Relaxed structures from a DFT study of Ag at the Σ9 (221)[1-10] symmetric tilt grain boundary in fcc Cu

They can include metastable forms and reference structures, such as a clean host or a free molecule. Learned potentials proposed many of the starting structures, and made any amorphous part.

A periodic cell (AgCu159), relaxed in r2SCAN with the first 24 atoms held:
160
Lattice="5.0567 7.5851 0 -5.0567 7.5851 0 0 0 24.3459" pbc="T T T"
Cu 0 0.867 0.545
Cu -2.528 8.452 0.545
Cu 0 8.452 0.545
Cu 2.528 8.452 0.545
Cu -1.264 2.915 1.049
Cu 1.264 2.915 1.049
Cu -1.264 10.5 1.049
Cu 1.264 10.5 1.049
Cu -2.529 5.087 1.557
Cu 0 5.087 1.557
Cu 2.529 5.087 1.557
Cu 0 12.672 1.557
Cu -3.793 8.88 22.789
Cu -1.264 8.88 22.789
Cu 1.264 8.88 22.789
Cu 3.793 8.88 22.789
Cu -2.529 6.708 23.297
Cu 0 6.707 23.297
Cu 2.529 6.708 23.297
Cu 0 14.293 23.297
Cu -1.264 4.66 23.801
Cu 1.264 4.66 23.801
Cu -1.264 12.245 23.801
Cu 1.264 12.245 23.801
Cu -3.789 7.142 2.214
Cu -1.26 7.139 2.205
Cu 1.268 7.142 2.214
Cu 3.796 7.142 2.215
Cu 0.008 1.672 2.86
Cu -2.522 9.258 2.853
Cu 0.009 9.259 2.853
Cu 2.537 9.257 2.86
Cu -1.256 3.805 3.384
Cu 1.271 3.808 3.379
Cu -1.256 11.396 3.379
Cu 1.274 11.394 3.379
Cu -2.518 5.9 3.977
Cu 0.01 5.899 3.978
Cu 2.538 5.904 3.984
Cu 0.01 13.489 3.983
Cu -3.779 7.991 4.62
Cu -1.25 7.983 4.594
Cu 1.278 7.991 4.62
Cu 3.807 7.991 4.622
Cu 0.016 2.532 5.191
Cu -2.515 10.12 5.175
Cu 0.018 10.12 5.175
Cu 2.544 10.117 5.192
Cu -1.247 4.643 5.763
Cu 1.276 4.647 5.756
Cu -1.247 12.233 5.76
Cu 1.288 12.233 5.755
Cu -2.51 6.724 6.387
Cu 0.023 6.724 6.387
Cu 2.55 6.73 6.4
Cu 0.02 14.315 6.4
Cu -1.242 8.815 6.916
Cu -3.77 8.837 6.986
Cu 1.284 8.838 6.986
Cu 3.814 8.838 6.984
Cu 0.017 3.386 7.546
Cu -2.532 10.988 7.511
Cu 0.054 10.99 7.509
Cu 2.56 10.971 7.546
Cu -1.236 5.474 8.173
Cu 1.295 5.468 8.176
Cu -1.236 13.048 8.186
Cu 1.289 13.055 8.176
Cu -2.53 7.526 8.785
Cu 0.062 7.523 8.785
Cu -5.037 7.561 8.792
Cu 2.567 7.56 8.792
Cu -1.232 2.12 9.319
Cu 1.238 2.119 9.324
Ag -1.23 9.692 9.328
Cu 1.356 9.703 9.324
Cu -2.487 4.256 9.958
Cu 0.026 4.256 9.958
Cu 2.539 4.285 9.988
Cu 0.058 11.871 9.988
Cu -3.753 6.312 10.626
Cu -1.23 6.322 10.614
Cu 1.293 6.311 10.626
Cu 3.827 6.308 10.624
Cu 2.579 8.462 11.15
Cu 0.031 0.877 11.15
Cu -2.516 8.456 11.238
Cu 0.071 8.456 11.237
Cu -1.225 2.932 11.628
Cu 1.295 2.936 11.632
Cu 1.312 10.521 11.633
Cu -1.225 10.553 11.697
Cu -2.498 6.652 12.738
Cu 0.017 6.652 12.737
Cu 2.547 6.696 12.726
Cu 0.03 14.281 12.726
Cu -1.24 4.625 13.265
Cu 1.297 4.642 13.257
Cu 1.278 12.227 13.257
Cu -1.24 12.26 13.285
Cu 0.03 2.466 13.735
Cu 2.557 10.052 13.736
Cu -2.503 10.063 13.751
Cu 0.033 10.063 13.751
Cu -3.762 8.003 14.394
Cu -1.24 8.004 14.389
Cu 1.281 8.003 14.394
Cu 3.817 8.003 14.399
Cu -2.505 5.887 15.056
Cu 0.019 5.887 15.056
Cu 2.544 5.9 15.057
Cu 0.026 13.486 15.057
Cu -1.243 3.746 15.579
Cu 1.284 3.753 15.578
Cu -1.243 11.343 15.584
Cu 1.286 11.338 15.579
Cu 0.022 1.66 16.169
Cu -2.507 9.247 16.171
Cu 0.018 9.247 16.172
Cu 2.546 9.245 16.169
Cu -3.773 7.162 16.808
Cu -1.248 7.162 16.805
Cu 1.278 7.162 16.808
Cu 3.809 7.162 16.809
Cu -2.512 5.033 17.38
Cu 0.014 5.032 17.379
Cu 2.543 5.035 17.38
Cu 0.017 12.62 17.38
Cu -1.25 2.922 17.956
Cu 1.279 2.924 17.956
Cu -1.25 10.51 17.958
Cu 1.279 10.509 17.957
Cu 0.012 0.84 18.582
Cu -2.516 8.426 18.582
Cu 0.011 8.426 18.582
Cu 2.54 8.425 18.582
Cu -3.781 6.319 19.164
Cu -1.253 6.319 19.163
Cu 1.275 6.319 19.164
Cu 3.804 6.319 19.164
Cu -2.518 4.191 19.733
Cu 0.01 4.191 19.733
Cu 2.538 4.191 19.734
Cu 0.01 11.777 19.734
Cu -1.258 2.102 20.363
Cu 1.271 2.102 20.363
Cu -1.258 9.687 20.364
Cu 1.271 9.687 20.363
Cu 0.006 0.012 20.966
Cu -2.522 7.597 20.966
Cu 0.006 7.597 20.966
Cu 2.534 7.597 20.966
Cu -1.259 5.462 21.49
Cu 1.269 5.462 21.49
Cu -1.259 13.047 21.491
Cu 1.269 13.048 21.49
Cu 0.002 3.346 22.133
Cu -2.526 10.931 22.134
Cu 0.002 10.931 22.133
Cu 2.531 10.931 22.134

A periodic cell (Cu160), relaxed in r2SCAN with the first 24 atoms held:
160
Lattice="5.0567 7.5851 0 -5.0567 7.5851 0 0 0 24.3459" pbc="T T T"
Cu 0 0.867 0.545
Cu -2.528 8.452 0.545
Cu 0 8.452 0.545
Cu 2.528 8.452 0.545
Cu -1.264 2.915 1.049
Cu 1.264 2.915 1.049
Cu -1.264 10.5 1.049
Cu 1.264 10.5 1.049
Cu -2.529 5.087 1.557
Cu 0 5.087 1.557
Cu 2.529 5.087 1.557
Cu 0 12.672 1.557
Cu -3.793 8.88 22.789
Cu -1.264 8.88 22.789
Cu 1.264 8.88 22.789
Cu 3.793 8.88 22.789
Cu -2.529 6.708 23.297
Cu 0 6.707 23.297
Cu 2.529 6.708 23.297
Cu 0 14.293 23.297
Cu -1.264 4.66 23.801
Cu 1.264 4.66 23.801
Cu -1.264 12.245 23.801
Cu 1.264 12.245 23.801
Cu -3.789 7.141 2.217
Cu -1.261 7.141 2.218
Cu 1.268 7.141 2.218
Cu 3.796 7.141 2.217
Cu 0.007 1.673 2.86
Cu -2.521 9.258 2.86
Cu 0.007 9.258 2.86
Cu 2.536 9.258 2.86
Cu -1.257 3.807 3.386
Cu 1.272 3.807 3.386
Cu -1.257 11.392 3.386
Cu 1.272 11.392 3.386
Cu -2.519 5.898 3.989
Cu 0.009 5.898 3.989
Cu 2.538 5.898 3.989
Cu 0.009 13.483 3.989
Cu -3.78 7.989 4.62
Cu -1.251 7.989 4.62
Cu 1.277 7.989 4.62
Cu 3.805 7.989 4.62
Cu 0.014 2.532 5.192
Cu -2.514 10.117 5.192
Cu 0.014 10.117 5.192
Cu 2.543 10.117 5.192
Cu -1.249 4.639 5.774
Cu 1.28 4.639 5.774
Cu -1.249 12.224 5.774
Cu 1.28 12.224 5.774
Cu -2.51 6.725 6.399
Cu 0.019 6.725 6.399
Cu 2.547 6.725 6.399
Cu 0.019 14.31 6.399
Cu -3.773 8.833 6.98
Cu -1.244 8.833 6.981
Cu 1.284 8.833 6.981
Cu 3.812 8.833 6.98
Cu 0.022 3.375 7.553
Cu -2.507 10.961 7.553
Cu 0.021 10.961 7.553
Cu 2.55 10.961 7.553
Cu -1.239 5.466 8.184
Cu 1.289 5.466 8.184
Cu -1.239 13.051 8.184
Cu 1.289 13.051 8.184
Cu -5.031 7.557 8.787
Cu -2.502 7.557 8.787
Cu 0.026 7.557 8.787
Cu 2.554 7.557 8.787
Cu -1.237 2.106 9.313
Cu 1.292 2.106 9.313
Cu -1.237 9.691 9.313
Cu 1.292 9.691 9.313
Cu -2.498 4.223 9.956
Cu 0.031 4.223 9.956
Cu 2.559 4.223 9.956
Cu 0.031 11.808 9.956
Cu -3.761 6.277 10.615
Cu -1.232 6.277 10.615
Cu 1.296 6.277 10.615
Cu 3.824 6.277 10.615
Cu 0.037 0.864 11.123
Cu -2.491 8.449 11.123
Cu 0.037 8.449 11.123
Cu 2.566 8.449 11.123
Cu -1.228 2.91 11.629
Cu 1.3 2.91 11.629
Cu -1.228 10.495 11.629
Cu 1.3 10.495 11.629
Cu -2.505 6.706 12.716
Cu 0.023 6.706 12.716
Cu 2.552 6.706 12.716
Cu 0.023 14.291 12.716
Cu -1.241 4.659 13.22
Cu 1.288 4.659 13.22
Cu -1.241 12.244 13.22
Cu 1.288 12.244 13.22
Cu 0.028 2.49 13.733
Cu -2.501 10.075 13.733
Cu 0.028 10.075 13.733
Cu 2.556 10.075 13.733
Cu -3.769 8.02 14.388
Cu -1.241 8.02 14.388
Cu 1.288 8.02 14.388
Cu 3.816 8.02 14.388
Cu -2.508 5.902 15.031
Cu 0.021 5.902 15.031
Cu 2.549 5.902 15.031
Cu 0.021 13.488 15.031
Cu -1.244 3.768 15.558
Cu 1.285 3.768 15.558
Cu -1.244 11.353 15.558
Cu 1.285 11.353 15.558
Cu 0.02 1.676 16.162
Cu -2.509 9.261 16.162
Cu 0.02 9.261 16.162
Cu 2.548 9.261 16.162
Cu -3.776 7.17 16.793
Cu -1.248 7.17 16.793
Cu 1.28 7.17 16.793
Cu 3.809 7.17 16.793
Cu -2.513 5.043 17.364
Cu 0.015 5.043 17.364
Cu 2.544 5.043 17.364
Cu 0.015 12.628 17.364
Cu -1.25 2.935 17.946
Cu 1.279 2.935 17.946
Cu -1.25 10.52 17.946
Cu 1.279 10.52 17.946
Cu 0.012 0.848 18.572
Cu -2.517 8.433 18.572
Cu 0.012 8.433 18.572
Cu 2.54 8.433 18.572
Cu -3.782 6.326 19.154
Cu -1.253 6.326 19.154
Cu 1.275 6.326 19.154
Cu 3.804 6.326 19.154
Cu -2.519 4.198 19.725
Cu 0.01 4.198 19.725
Cu 2.538 4.198 19.725
Cu 0.01 11.783 19.725
Cu -1.258 2.107 20.356
Cu 1.271 2.107 20.356
Cu -1.258 9.692 20.356
Cu 1.271 9.692 20.356
Cu 0.006 0.016 20.961
Cu -2.522 7.601 20.961
Cu 0.006 7.601 20.961
Cu 2.534 7.601 20.961
Cu -1.259 5.466 21.486
Cu 1.269 5.466 21.486
Cu -1.259 13.051 21.486
Cu 1.269 13.051 21.486
Cu 0.002 3.348 22.128
Cu -2.526 10.933 22.129
Cu 0.002 10.933 22.128
Cu 2.531 10.933 22.129

A slab (AgCu159), relaxed in r2SCAN with the first 24 atoms held:
160
Lattice="5.0567 7.5851 0 -5.0567 7.5851 0 0 0 36.21" pbc="T T F"
Cu -3.795 8.882 16.549
Cu -1.267 8.882 16.549
Cu 1.262 8.882 16.549
Cu 3.79 8.882 16.549
Cu -2.531 6.708 17.066
Cu -0.002 6.707 17.066
Cu 2.526 6.708 17.066
Cu -0.002 14.293 17.066
Cu -1.267 4.665 17.564
Cu 1.262 4.665 17.564
Cu -1.267 12.25 17.564
Cu 1.262 12.25 17.564
Cu -0.002 0.872 18.65
Cu -2.531 8.457 18.65
Cu -0.002 8.457 18.65
Cu 2.526 8.457 18.65
Cu -1.267 2.915 19.148
Cu 1.262 2.915 19.148
Cu -1.267 10.5 19.148
Cu 1.262 10.5 19.148
Cu -2.531 5.089 19.665
Cu -0.002 5.089 19.665
Cu 2.526 5.089 19.665
Cu -0.002 12.674 19.665
Cu -2.523 6.701 6.481
Cu 0.005 6.701 6.481
Cu 2.534 6.701 6.481
Cu 0.005 14.286 6.481
Cu -1.259 4.629 6.992
Cu 1.27 4.63 6.992
Cu -1.259 12.214 6.992
Cu 1.27 12.214 6.992
Cu 0.005 2.544 7.545
Cu -2.523 10.129 7.545
Cu 0.005 10.129 7.545
Cu 2.534 10.129 7.545
Cu -3.787 8.055 8.108
Cu -1.259 8.055 8.108
Cu 1.27 8.055 8.108
Cu 3.798 8.055 8.108
Cu -2.523 5.918 8.775
Cu 0.006 5.918 8.775
Cu 2.534 5.918 8.775
Cu 0.005 13.503 8.775
Cu -1.259 3.784 9.339
Cu 1.269 3.784 9.339
Cu -1.259 11.369 9.339
Cu 1.269 11.369 9.339
Cu 0.005 1.676 9.928
Cu -2.523 9.261 9.928
Cu 0.005 9.261 9.928
Cu 2.534 9.261 9.928
Cu -3.788 7.174 10.537
Cu -1.26 7.174 10.537
Cu 1.268 7.175 10.537
Cu 3.797 7.174 10.537
Cu -2.525 5.055 11.121
Cu 0.003 5.055 11.121
Cu 2.531 5.055 11.121
Cu 0.003 12.64 11.121
Cu -1.262 2.94 11.711
Cu 1.267 2.94 11.711
Cu -1.262 10.525 11.711
Cu 1.267 10.525 11.711
Cu 0.002 0.848 12.33
Cu -2.526 8.433 12.33
Cu 0.002 8.433 12.33
Cu 2.531 8.433 12.33
Cu -3.79 6.33 12.911
Cu -1.262 6.33 12.911
Cu 1.267 6.33 12.911
Cu 3.795 6.33 12.911
Cu -2.527 4.203 13.486
Cu 0.001 4.203 13.486
Cu 2.53 4.203 13.486
Cu 0.001 11.788 13.486
Cu -1.263 2.108 14.117
Cu 1.265 2.108 14.117
Cu -1.263 9.694 14.117
Cu 1.265 9.694 14.117
Cu 0 0.017 14.721
Cu -2.528 7.602 14.721
Cu 0 7.602 14.721
Cu 2.528 7.603 14.721
Cu -1.264 5.471 15.246
Cu 1.264 5.471 15.246
Cu -1.264 13.056 15.247
Cu 1.264 13.056 15.246
Cu 0 3.353 15.889
Cu -2.529 10.938 15.889
Cu 0 10.938 15.889
Cu 2.528 10.938 15.889
Cu -3.794 7.145 20.324
Cu -1.266 7.145 20.326
Cu 1.263 7.145 20.324
Cu 3.791 7.144 20.323
Cu -0.002 1.678 20.966
Cu -2.53 9.263 20.968
Cu -0.002 9.263 20.968
Cu 2.526 9.263 20.966
Cu -1.266 3.81 21.492
Cu 1.262 3.809 21.493
Cu -1.266 11.393 21.494
Cu 1.262 11.394 21.493
Cu -2.531 5.901 22.097
Cu -0.001 5.901 22.097
Cu 2.527 5.899 22.096
Cu -0.002 13.484 22.096
Cu -3.796 7.995 22.726
Cu -1.267 7.996 22.73
Cu 1.263 7.995 22.725
Cu 3.79 7.994 22.724
Cu -0.002 2.536 23.301
Cu -2.53 10.12 23.306
Cu -0.002 10.12 23.306
Cu 2.527 10.121 23.301
Cu -1.267 4.641 23.882
Cu 1.262 4.638 23.883
Cu -1.267 12.221 23.885
Cu 1.261 12.223 23.883
Cu -2.532 6.735 24.502
Cu -0.002 6.735 24.502
Cu 2.527 6.731 24.499
Cu -0.004 14.316 24.499
Cu -3.797 8.845 25.091
Cu -1.267 8.849 25.104
Cu 1.263 8.845 25.091
Cu 3.79 8.844 25.089
Cu -0.003 3.381 25.674
Cu -2.53 10.961 25.684
Cu -0.003 10.961 25.684
Cu 2.527 10.966 25.674
Cu -1.265 5.475 26.278
Cu 1.261 5.47 26.279
Cu -1.265 13.047 26.284
Cu 1.265 13.055 26.279
Cu -2.53 7.581 26.88
Cu -0.002 7.581 26.88
Cu 2.529 7.569 26.873
Cu -0.003 15.154 26.873
Cu -1.266 2.118 27.432
Cu 1.259 2.119 27.438
Cu 1.266 9.704 27.438
Cu -1.266 9.72 27.48
Cu -2.521 4.266 28.091
Cu -0.011 4.266 28.091
Cu 2.508 4.259 28.092
Cu 0.017 11.845 28.092
Cu -3.793 6.329 28.669
Cu -1.266 6.341 28.668
Cu 1.261 6.329 28.669
Cu 3.791 6.317 28.668
Cu -0.01 0.817 29.219
Cu -2.546 8.414 29.227
Cu 0.014 8.414 29.227
Cu 2.535 8.402 29.219
Cu -1.266 2.9 29.724
Cu 1.192 2.905 29.729
Cu 1.333 10.49 29.729
Ag -1.266 10.602 30.026

A slab (AgCu159), relaxed in r2SCAN with the first 24 atoms held:
160
Lattice="5.0567 7.5851 0 -5.0567 7.5851 0 0 0 36.21" pbc="T T F"
Cu -3.795 8.882 16.549
Cu -1.267 8.882 16.549
Cu 1.262 8.882 16.549
Cu 3.79 8.882 16.549
Cu -2.531 6.708 17.066
Cu -0.002 6.707 17.066
Cu 2.526 6.708 17.066
Cu -0.002 14.293 17.066
Cu -1.267 4.665 17.564
Cu 1.262 4.665 17.564
Cu -1.267 12.25 17.564
Cu 1.262 12.25 17.564
Cu -0.002 0.872 18.65
Cu -2.531 8.457 18.65
Cu -0.002 8.457 18.65
Cu 2.526 8.457 18.65
Cu -1.267 2.915 19.148
Cu 1.262 2.915 19.148
Cu -1.267 10.5 19.148
Cu 1.262 10.5 19.148
Cu -2.531 5.089 19.665
Cu -0.002 5.089 19.665
Cu 2.526 5.089 19.665
Cu -0.002 12.674 19.665
Cu -2.525 6.701 6.481
Cu 0.004 6.701 6.481
Cu 2.532 6.701 6.481
Cu 0.004 14.286 6.481
Cu -1.26 4.629 6.991
Cu 1.268 4.629 6.991
Cu -1.26 12.214 6.991
Cu 1.268 12.214 6.991
Cu 0.004 2.543 7.544
Cu -2.525 10.129 7.544
Cu 0.004 10.129 7.544
Cu 2.532 10.129 7.544
Cu -3.789 8.055 8.107
Cu -1.26 8.055 8.107
Cu 1.268 8.055 8.107
Cu 3.797 8.055 8.107
Cu -2.524 5.918 8.774
Cu 0.004 5.918 8.774
Cu 2.532 5.918 8.774
Cu 0.004 13.503 8.774
Cu -1.261 3.784 9.338
Cu 1.268 3.784 9.338
Cu -1.261 11.369 9.338
Cu 1.268 11.369 9.338
Cu 0.004 1.676 9.927
Cu -2.525 9.261 9.927
Cu 0.004 9.261 9.927
Cu 2.532 9.261 9.927
Cu -3.79 7.174 10.537
Cu -1.261 7.174 10.537
Cu 1.267 7.174 10.536
Cu 3.795 7.174 10.536
Cu -2.527 5.054 11.121
Cu 0.002 5.055 11.121
Cu 2.53 5.055 11.121
Cu 0.002 12.64 11.121
Cu -1.263 2.94 11.711
Cu 1.266 2.94 11.711
Cu -1.263 10.525 11.711
Cu 1.266 10.525 11.711
Cu 0.001 0.848 12.33
Cu -2.527 8.433 12.33
Cu 0.001 8.433 12.33
Cu 2.529 8.433 12.33
Cu -3.791 6.33 12.911
Cu -1.263 6.33 12.911
Cu 1.266 6.33 12.911
Cu 3.794 6.33 12.911
Cu -2.528 4.203 13.486
Cu 0 4.203 13.486
Cu 2.529 4.203 13.486
Cu 0.001 11.788 13.486
Cu -1.264 2.108 14.117
Cu 1.264 2.108 14.117
Cu -1.264 9.694 14.117
Cu 1.265 9.694 14.117
Cu -0.001 0.017 14.721
Cu -2.529 7.602 14.721
Cu -0.001 7.602 14.721
Cu 2.528 7.602 14.721
Cu -1.265 5.471 15.246
Cu 1.263 5.471 15.246
Cu -1.265 13.056 15.247
Cu 1.264 13.056 15.246
Cu -0.001 3.353 15.889
Cu -2.529 10.938 15.889
Cu -0.001 10.938 15.889
Cu 2.528 10.938 15.889
Cu -3.794 7.145 20.324
Cu -1.265 7.145 20.321
Cu 1.264 7.145 20.324
Cu 3.792 7.146 20.327
Cu -0.002 1.678 20.969
Cu -2.53 9.263 20.966
Cu 0 9.264 20.966
Cu 2.528 9.263 20.969
Cu -1.266 3.808 21.494
Cu 1.262 3.809 21.492
Cu -1.266 11.395 21.492
Cu 1.264 11.395 21.492
Cu -2.528 5.901 22.094
Cu -0.001 5.901 22.094
Cu 2.528 5.903 22.098
Cu -0.001 13.488 22.098
Cu -3.795 7.995 22.728
Cu -1.265 7.996 22.72
Cu 1.265 7.995 22.728
Cu 3.792 7.996 22.736
Cu -0.001 2.535 23.308
Cu -2.53 10.121 23.3
Cu 0.002 10.121 23.3
Cu 2.53 10.12 23.308
Cu -1.265 4.641 23.882
Cu 1.262 4.642 23.88
Cu -1.265 12.227 23.881
Cu 1.266 12.227 23.88
Cu -2.528 6.736 24.497
Cu -0.001 6.736 24.497
Cu 2.53 6.733 24.513
Cu -0.002 14.319 24.513
Cu -3.798 8.844 25.095
Cu -1.264 8.847 25.082
Cu 1.269 8.844 25.095
Cu 3.792 8.842 25.112
Cu -0.001 3.385 25.678
Cu -2.53 10.967 25.665
Cu 0.004 10.967 25.665
Cu 2.532 10.97 25.678
Cu -1.262 5.479 26.28
Cu 1.262 5.477 26.28
Cu -1.263 13.055 26.294
Cu 1.27 13.062 26.28
Cu -2.527 7.585 26.87
Cu 0.002 7.585 26.87
Cu 2.536 7.565 26.909
Cu -0.005 15.15 26.909
Cu 1.258 2.121 27.436
Cu -1.262 9.711 27.425
Cu 1.274 9.706 27.436
Cu -1.263 2.124 27.451
Cu 2.495 4.23 28.056
Cu -2.515 4.269 28.097
Cu -0.01 4.269 28.097
Cu 0.036 11.815 28.056
Cu -3.736 6.347 28.677
Cu 1.21 6.347 28.677
Cu -1.263 6.355 28.67
Ag 3.794 6.232 29.051
Cu 0.03 0.897 29.249
Cu -2.517 8.457 29.224
Cu -0.009 8.458 29.224
Cu 2.501 8.482 29.25
Cu -1.263 2.944 29.745
Cu 1.272 2.953 29.74
Cu 1.259 10.538 29.74
Cu -1.263 10.552 29.717

A slab (AgCu160), relaxed in r2SCAN with the first 24 atoms held:
161
Lattice="5.0567 7.5851 0 -5.0567 7.5851 0 0 0 36.21" pbc="T T F"
Cu -3.795 8.882 16.549
Cu -1.267 8.882 16.549
Cu 1.262 8.882 16.549
Cu 3.79 8.882 16.549
Cu -2.531 6.708 17.066
Cu -0.002 6.707 17.066
Cu 2.526 6.708 17.066
Cu -0.002 14.293 17.066
Cu -1.267 4.665 17.564
Cu 1.262 4.665 17.564
Cu -1.267 12.25 17.564
Cu 1.262 12.25 17.564
Cu -0.002 0.872 18.65
Cu -2.531 8.457 18.65
Cu -0.002 8.457 18.65
Cu 2.526 8.457 18.65
Cu -1.267 2.915 19.148
Cu 1.262 2.915 19.148
Cu -1.267 10.5 19.148
Cu 1.262 10.5 19.148
Cu -2.531 5.089 19.665
Cu -0.002 5.089 19.665
Cu 2.526 5.089 19.665
Cu -0.002 12.674 19.665
Ag -3.793 8.888 5.687
Cu -2.522 6.693 6.445
Cu 0.003 14.277 6.445
Cu 0.006 6.689 6.471
Cu 2.531 6.689 6.47
Cu -1.268 4.633 6.985
Cu 1.269 4.609 6.959
Cu -1.251 12.217 6.985
Cu 1.269 12.208 6.991
Cu 0.01 10.127 7.549
Cu 2.528 10.128 7.549
Cu -0.017 2.567 7.564
Cu -2.503 10.151 7.562
Cu -3.788 8.032 8.146
Cu -1.252 8.045 8.104
Cu 1.269 8.046 8.1
Cu 3.79 8.044 8.104
Cu -2.52 5.907 8.772
Cu 0.008 5.907 8.764
Cu 2.531 5.908 8.764
Cu 0.001 13.491 8.772
Cu -1.261 3.784 9.346
Cu -1.259 11.368 9.345
Cu 1.269 11.369 9.342
Cu 1.269 3.79 9.351
Cu 0.004 1.677 9.936
Cu -2.522 9.262 9.936
Cu 0.005 9.257 9.924
Cu 2.533 9.257 9.924
Cu -3.789 7.17 10.529
Cu -1.259 7.169 10.531
Cu 1.268 7.168 10.532
Cu 3.796 7.169 10.531
Cu -2.526 5.051 11.127
Cu 0 5.058 11.124
Cu 2.534 5.058 11.123
Cu 0.002 12.636 11.127
Cu -1.263 2.939 11.716
Cu 1.267 2.942 11.718
Cu -1.261 10.524 11.716
Cu 1.266 10.523 11.71
Cu 0.002 0.845 12.33
Cu -2.527 8.43 12.33
Cu 0.002 8.43 12.325
Cu 2.531 8.43 12.325
Cu -3.79 6.329 12.908
Cu -1.262 6.33 12.913
Cu 1.267 6.33 12.913
Cu 3.795 6.33 12.913
Cu -2.528 4.202 13.489
Cu 0 4.204 13.487
Cu 2.531 4.204 13.487
Cu 0.002 11.787 13.489
Cu -1.263 2.107 14.117
Cu 1.265 2.108 14.117
Cu -1.263 9.692 14.117
Cu 1.265 9.692 14.115
Cu 0 0.017 14.721
Cu -2.529 7.602 14.721
Cu 0 7.603 14.72
Cu 2.528 7.603 14.72
Cu -1.264 5.47 15.248
Cu 1.264 5.471 15.248
Cu -1.265 13.056 15.247
Cu 1.264 13.056 15.246
Cu -0.001 3.353 15.889
Cu -2.529 10.938 15.889
Cu 0 10.937 15.89
Cu 2.527 10.937 15.89
Cu -3.794 7.145 20.325
Cu -1.266 7.145 20.324
Cu 1.263 7.145 20.325
Cu 3.791 7.145 20.324
Cu -0.002 1.678 20.967
Cu -2.53 9.263 20.967
Cu -0.002 9.263 20.967
Cu 2.526 9.263 20.967
Cu -1.266 3.81 21.492
Cu 1.262 3.81 21.492
Cu -1.266 11.395 21.492
Cu 1.262 11.395 21.492
Cu -2.53 5.901 22.097
Cu -0.001 5.902 22.097
Cu 2.527 5.902 22.097
Cu -0.001 13.486 22.097
Cu -3.794 7.996 22.727
Cu -1.266 7.996 22.727
Cu 1.263 7.996 22.727
Cu 3.791 7.996 22.727
Cu -0.001 2.538 23.302
Cu -2.529 10.123 23.302
Cu -0.001 10.123 23.302
Cu 2.527 10.123 23.302
Cu -1.266 4.64 23.883
Cu 1.262 4.641 23.883
Cu -1.266 12.226 23.884
Cu 1.262 12.226 23.883
Cu -2.53 6.733 24.502
Cu -0.002 6.734 24.503
Cu 2.526 6.733 24.503
Cu -0.002 14.319 24.502
Cu -3.795 8.848 25.092
Cu -1.266 8.848 25.092
Cu 1.262 8.848 25.093
Cu 3.791 8.848 25.092
Cu -0.001 3.383 25.676
Cu -2.529 10.968 25.677
Cu -0.001 10.968 25.677
Cu 2.527 10.967 25.677
Cu -1.265 5.469 26.286
Cu 1.264 5.469 26.286
Cu -1.264 13.054 26.286
Cu 1.264 13.054 26.286
Cu -2.529 7.577 26.875
Cu -0.001 7.577 26.875
Cu 2.528 7.577 26.875
Cu -0.001 15.162 26.875
Cu -1.264 2.126 27.438
Cu 1.264 2.127 27.439
Cu -1.264 9.711 27.438
Cu 1.264 9.711 27.439
Cu -2.529 4.264 28.105
Cu 0 4.263 28.105
Cu 2.528 4.263 28.105
Cu 0 11.849 28.105
Cu -3.793 6.337 28.668
Cu -1.265 6.337 28.668
Cu 1.264 6.337 28.669
Cu 3.792 6.337 28.669
Cu -0.001 0.838 29.221
Cu -2.529 8.423 29.221
Cu -0.001 8.423 29.221
Cu 2.528 8.423 29.221
Cu -1.265 2.909 29.732
Cu 1.264 2.91 29.732
Cu -1.265 10.495 29.732
Cu 1.264 10.495 29.732
